Relaxed surfaces of Sr2TaN3 (Cmcm)

Miller indices refer to the conventional cell with roughly a = 9.9 Å, b = 6.7 Å, c = 5.8 Å. A slab's termination, or an adsorbate's site, needn't be the most stable one. Unless it was free, the lattice is the bulk crystal's, which may come from another functional.

A (110) slab (12 N, 8 Sr and 4 Ta atoms), relaxed in RPBE with the first 12 atoms held:
24
Lattice="5.8245 0 0 0 6.1107 0 0 0 26.5917" pbc="T T F"
Ta 1.456 1.911 10.981
N 0 3.429 11.247
N 2.912 3.429 11.247
Sr 4.368 5.638 11.468
N 1.456 0.847 12.551
Sr 1.456 4.453 13.216
Sr 4.368 2.342 13.375
N 4.368 5.948 14.041
Sr 1.456 1.157 15.124
N 0 3.366 15.345
N 2.912 3.366 15.345
Ta 4.368 4.885 15.61
Sr 4.368 0.272 7.916
N 4.368 4.039 8.573
Sr 1.456 4.901 9.492
N 2.938 1.105 9.72
N 5.799 1.105 9.72
Ta 4.368 2.718 9.968
Ta 1.456 4.077 16.623
N 0.025 5.69 16.871
N 2.887 5.69 16.871
Sr 4.368 1.894 17.1
N 1.456 2.756 18.019
Sr 1.456 0.413 18.676

A (110) slab with H added as an adsorbate (1 H, 12 N, 8 Sr and 4 Ta atoms, net moment 0.2 μB), relaxed in RPBE with the first 17 atoms held:
25
Lattice="5.8245 0 0 0 6.1107 0 0 0 26.5917" pbc="T T F"
Sr 4.368 0.272 6.666
N 4.368 4.039 7.323
Sr 1.456 4.901 8.242
N 2.938 1.105 8.47
N 5.799 1.105 8.47
Ta 4.368 2.718 8.718
Ta 1.456 1.911 9.731
N 0 3.429 9.997
N 2.912 3.429 9.997
Sr 4.368 5.638 10.218
N 1.456 0.847 11.301
Sr 1.456 4.453 11.966
Sr 4.368 2.342 12.125
N 4.368 5.948 12.791
Sr 1.456 1.157 13.874
N 0 3.366 14.095
N 2.912 3.366 14.095
Ta 4.368 4.953 14.395
Ta 1.456 4.152 15.312
N 0.061 5.719 15.591
N 2.85 5.718 15.591
Sr 4.368 1.924 15.941
N 1.454 2.83 16.846
Sr 1.454 0.374 17.582
H 1.464 3.203 17.81

A (110) slab with H added as an adsorbate (1 H, 12 N, 8 Sr and 4 Ta atoms, net moment 0.6 μB), relaxed in RPBE with the first 17 atoms held:
25
Lattice="5.8245 0 0 0 6.1107 0 0 0 26.5917" pbc="T T F"
Sr 4.368 0.272 6.666
N 4.368 4.039 7.323
Sr 1.456 4.901 8.242
N 2.938 1.105 8.47
N 5.799 1.105 8.47
Ta 4.368 2.718 8.718
Ta 1.456 1.911 9.731
N 0 3.429 9.997
N 2.912 3.429 9.997
Sr 4.368 5.638 10.218
N 1.456 0.847 11.301
Sr 1.456 4.453 11.966
Sr 4.368 2.342 12.125
N 4.368 5.948 12.791
Sr 1.456 1.157 13.874
N 0 3.366 14.095
N 2.912 3.366 14.095
Ta 4.456 4.905 14.36
Ta 1.447 4.04 15.383
N 0.086 5.705 15.572
N 2.979 5.634 15.854
Sr 4.433 1.967 15.986
N 1.319 2.713 16.71
H 3.59 5.421 16.669
Sr 1.336 0.46 17.665

A (110) slab with H added as an adsorbate (1 H, 12 N, 8 Sr and 4 Ta atoms, net moment 0.3 μB), relaxed in RPBE with the first 17 atoms held:
25
Lattice="5.8245 0 0 0 6.1107 0 0 0 26.5917" pbc="T T F"
Sr 4.368 0.272 6.666
N 4.368 4.039 7.323
Sr 1.456 4.901 8.242
N 2.938 1.105 8.47
N 5.799 1.105 8.47
Ta 4.368 2.718 8.718
Ta 1.456 1.911 9.731
N 0 3.429 9.997
N 2.912 3.429 9.997
Sr 4.368 5.638 10.218
N 1.456 0.847 11.301
Sr 1.456 4.453 11.966
Sr 4.368 2.342 12.125
N 4.368 5.948 12.791
Sr 1.456 1.157 13.874
N 0 3.366 14.095
N 2.912 3.366 14.095
Ta 4.361 4.955 14.409
Ta 1.433 4.082 15.387
N 0.045 5.719 15.609
N 2.875 5.718 15.609
Sr 4.475 1.91 16.168
N 1.317 2.786 16.753
Sr 1.607 0.5 17.697
H 3.95 1.019 18.366

A (110) slab (12 N, 8 Sr and 4 Ta atoms), relaxed in RPBE with the first 17 atoms held:
24
Lattice="5.8245 0 0 0 6.1107 0 0 0 26.5917" pbc="T T F"
Sr 4.368 0.272 6.666
N 4.368 4.039 7.323
Sr 1.456 4.901 8.242
N 2.938 1.105 8.47
N 5.799 1.105 8.47
Ta 4.368 2.718 8.718
Ta 1.456 1.911 9.731
N 0 3.429 9.997
N 2.912 3.429 9.997
Sr 4.368 5.638 10.218
N 1.456 0.847 11.301
Sr 1.456 4.453 11.966
Sr 4.368 2.342 12.125
N 4.368 5.948 12.791
Sr 1.456 1.157 13.874
N 0 3.366 14.095
N 2.912 3.366 14.095
Ta 4.368 4.96 14.408
Ta 1.456 4.072 15.357
N 0.034 5.719 15.617
N 2.878 5.719 15.617
Sr 4.369 1.965 15.859
N 1.456 2.77 16.769
Sr 1.456 0.424 17.419

A (110) slab (12 N, 8 Sr and 4 Ta atoms), relaxed in r2SCAN with the first 10 atoms held:
24
Lattice="5.7384 0 0 0 6.0236 0 0 0 26.4744" pbc="T T F"
N 0 3.351 11.216
N 2.869 3.351 11.216
Sr 4.304 5.533 11.432
N 1.435 0.794 12.502
Sr 1.435 4.35 13.168
Sr 4.304 2.26 13.306
N 4.304 5.816 13.972
Sr 1.435 1.077 15.043
N 0 3.259 15.258
N 2.869 3.259 15.258
Sr 4.304 0.236 7.911
N 4.304 3.942 8.562
Sr 1.435 4.75 9.471
N 2.902 1.026 9.707
N 5.705 1.026 9.707
Ta 4.304 2.65 9.961
Ta 1.435 1.785 10.909
Ta 4.304 4.825 15.566
Ta 1.435 3.961 16.513
N 0.033 5.585 16.767
N 2.836 5.585 16.767
Sr 4.304 1.861 17.004
N 1.435 2.668 17.912
Sr 1.435 0.351 18.563

A (101) slab (30 N, 20 Sr and 10 Ta atoms), relaxed in r2SCAN with the first 20 atoms held:
60
Lattice="6.784 0 0 0 11.491 0 0 0 27.0053" pbc="T T F"
N 3.392 2.622 11.566
N 0 8.368 11.566
Sr 4.443 5.006 11.848
Sr 5.733 10.751 11.848
Sr 1.051 3.577 12.672
Sr 2.341 9.322 12.672
N 3.392 0.215 12.954
N 0 5.96 12.954
Ta 4.018 2.135 13.503
N 5.894 2.135 13.503
N 4.282 7.88 13.503
Ta 6.158 7.88 13.503
N 3.392 4.055 14.052
N 0 9.8 14.052
Sr 1.051 0.693 14.334
Sr 2.341 6.439 14.334
Sr 5.733 5.01 15.157
Sr 4.443 10.755 15.157
N 3.392 1.648 15.439
N 0 7.393 15.439
Sr 0.749 1.071 7.471
Sr 2.643 6.816 7.471
N 0.24 3.428 7.957
N 3.152 9.174 7.957
Ta 6.25 5.047 8.751
N 4.321 5.401 8.751
Ta 3.926 10.793 8.751
N 5.855 11.146 8.751
N 2.869 0.986 8.934
N 0.523 6.731 8.934
Sr 2.497 3.651 9.24
Sr 0.895 9.396 9.24
Sr 5.805 2.079 10.143
Sr 4.371 7.825 10.143
N 6.674 4.563 10.586
N 3.502 10.308 10.586
Ta 2.687 0.774 11.098
Ta 0.705 6.52 11.098
N 0.858 0.829 11.39
N 2.534 6.575 11.39
N 0.858 3.441 15.616
N 2.534 9.186 15.616
Ta 2.687 3.496 15.908
Ta 0.705 9.241 15.908
N 3.502 5.453 16.419
N 6.674 11.198 16.419
Sr 5.805 2.191 16.862
Sr 4.371 7.936 16.862
Sr 2.497 0.619 17.766
Sr 0.895 6.365 17.766
N 2.869 3.284 18.071
N 0.523 9.03 18.071
N 5.855 4.615 18.254
Ta 3.926 4.968 18.254
N 4.321 10.36 18.254
Ta 6.25 10.714 18.254
N 0.24 0.842 19.048
N 3.152 6.587 19.048
Sr 0.749 3.199 19.535
Sr 2.643 8.945 19.535

A (001) slab (12 N, 8 Sr and 4 Ta atoms), relaxed in r2SCAN with the first 10 atoms held:
24
Lattice="6.0236 0 0 -2.2035 5.6061 0 0 0 26.8767" pbc="T T F"
Ta 0.353 0.517 12.004
N 1.409 2.068 12.004
Sr 3.877 2.734 12.004
Sr 1.126 4.608 12.004
N 4.876 0.782 13.438
N -1.055 4.824 13.438
Sr 2.694 0.998 14.873
Sr -0.057 2.872 14.873
N 2.411 3.538 14.873
Ta 3.468 5.089 14.873
N 0.404 0.612 7.987
Sr 2.678 1.047 8.824
Sr -0.023 2.893 8.8
N 2.38 3.515 9.026
Ta 3.473 5.113 9.317
N 4.815 0.776 10.563
N -1.046 4.771 10.555
N 4.866 0.835 16.321
N -0.995 4.83 16.313
Ta 0.347 0.494 17.56
N 1.44 2.091 17.851
Sr 3.843 2.713 18.076
Sr 1.143 4.559 18.053
N 3.417 4.994 18.89

A (111) slab (18 N, 12 Sr and 6 Ta atoms), relaxed in r2SCAN with the first 14 atoms held:
36
Lattice="6.0236 0 0 2.2035 8.0223 0 0 0 26.8525" pbc="T T F"
Sr 2.694 6.486 11.132
Sr 1.126 1.91 11.71
N 4.876 7.663 11.981
Sr 5.967 5.176 12.473
Ta 4.173 0.852 12.794
N 4.968 2.786 12.867
N 2.411 4.711 12.95
N 7.433 7.79 13.903
N 2.672 1.693 13.986
Ta 3.468 3.627 14.059
Sr 3.877 7.325 14.379
N 4.968 4.838 14.872
Sr 6.514 2.568 15.142
Sr 7.15 6.015 15.72
N 5.134 3.828 7.824
Sr 3.612 5.968 7.833
Sr 6.134 1.438 8.408
N 7.232 6.563 8.793
N 2.176 0.211 8.935
Ta 6.339 4.765 8.968
N 1.368 3.469 9.875
Ta 5.69 7.52 10.048
N 4.942 5.518 10.15
Sr 3.809 3.147 10.176
N 4.913 0.78 10.767
N 2.727 3.699 16.085
Sr 3.832 1.332 16.677
N 4.902 6.983 16.703
Ta 4.154 4.981 16.805
N 6.272 1.009 16.977
N 5.464 4.268 17.918
Ta 3.505 7.736 17.884
N 2.612 5.938 18.06
Sr 1.507 3.041 18.444
N 2.506 0.651 19.028
Sr 6.232 6.533 19.02

A (201) slab (18 N, 12 Sr and 6 Ta atoms), relaxed in r2SCAN with the first 14 atoms held:
36
Lattice="6.784 0 0 -3.392 7.5965 0 0 0 26.0464" pbc="T T F"
Sr 5.733 1.08 10.826
Sr 4.443 4.328 11.46
N 3.392 1.983 11.974
N -2.502 7.586 12.083
Ta -0.626 7.586 12.083
N 0 5.592 12.193
Sr 1.051 3.247 12.706
Sr 2.341 6.495 13.34
N 3.392 4.151 13.854
N -0.89 2.157 13.963
Ta 4.018 2.157 13.963
N 3.392 0.163 14.073
Sr -1.051 5.414 14.586
Sr 1.051 1.066 15.22
Sr 4.614 0.32 7.78
N -0.062 5.108 8.243
N 0.198 1.293 8.254
N 4.438 2.718 8.549
Ta -0.533 3.156 8.521
Sr -2.258 6.511 8.789
Sr 2.329 2.28 9.599
N -0.023 7.407 10.038
Ta 0.643 5.474 10.162
N 2.527 5.539 10.202
N -0.004 3.391 10.4
N 3.396 6.352 15.647
N 0.865 4.203 15.844
Ta 2.749 4.268 15.884
N 3.415 2.335 16.008
Sr 1.063 7.462 16.447
Sr -1.134 3.231 17.258
Ta -2.859 6.586 17.526
N -1.046 7.024 17.498
N -0.198 0.853 17.792
N 3.454 4.635 17.804
Sr 2.17 1.826 18.266

A (311) slab (24 N, 16 Sr and 8 Ta atoms), relaxed in r2SCAN with the first 22 atoms held:
48
Lattice="8.3194 0 0 1.1921 8.8051 0 0 0 25.5508" pbc="T T F"
Ta 7.566 4.294 11.036
N 8.269 8.479 11.138
Sr 1.798 1.008 11.197
N 5.49 4.123 11.237
Sr 5.36 6.879 11.205
Sr 5.29 1.411 11.708
Sr 2.92 4.345 11.7
N 2.791 7.102 11.668
N 8.331 2.745 11.767
Ta 9.034 6.93 11.87
N 7.469 5.725 12.56
N 4.77 8.704 12.991
Ta 3.204 7.498 13.681
N 2.716 2.878 13.784
Sr 5.756 4.212 13.842
Sr 8.126 1.278 13.85
N 1.128 7.327 13.883
N 5.557 1.5 14.313
Sr 6.878 7.549 14.346
Sr 0.929 4.615 14.354
N 3.969 5.949 14.412
Ta 3.481 1.329 14.515
N 5.004 2.091 7.834
Sr 6.236 6.279 7.952
N 1.512 1.077 8.366
Ta 3.501 1.099 8.573
Sr 1.5 3.719 8.574
N 4.135 5.142 8.564
Sr 7.302 1.253 8.831
N 7.071 3.902 8.988
Sr 2.701 7.122 9.084
N 5.189 8.144 9.115
Ta 5.059 3.616 9.213
N 3.506 2.393 10.078
N 0.852 5.446 10.345
N 1.875 0.177 15.206
N 7.54 3.231 15.473
Ta 5.987 2.007 16.337
N 7.049 6.285 16.436
Sr 1.218 7.306 16.467
N 3.975 1.722 16.563
Sr 3.744 4.371 16.719
N 6.911 0.482 16.987
Sr 1.227 1.904 16.977
Ta 7.545 4.524 16.977
N 1.215 4.546 17.185
Sr 6.002 8.149 17.599
N 6.042 3.533 17.717
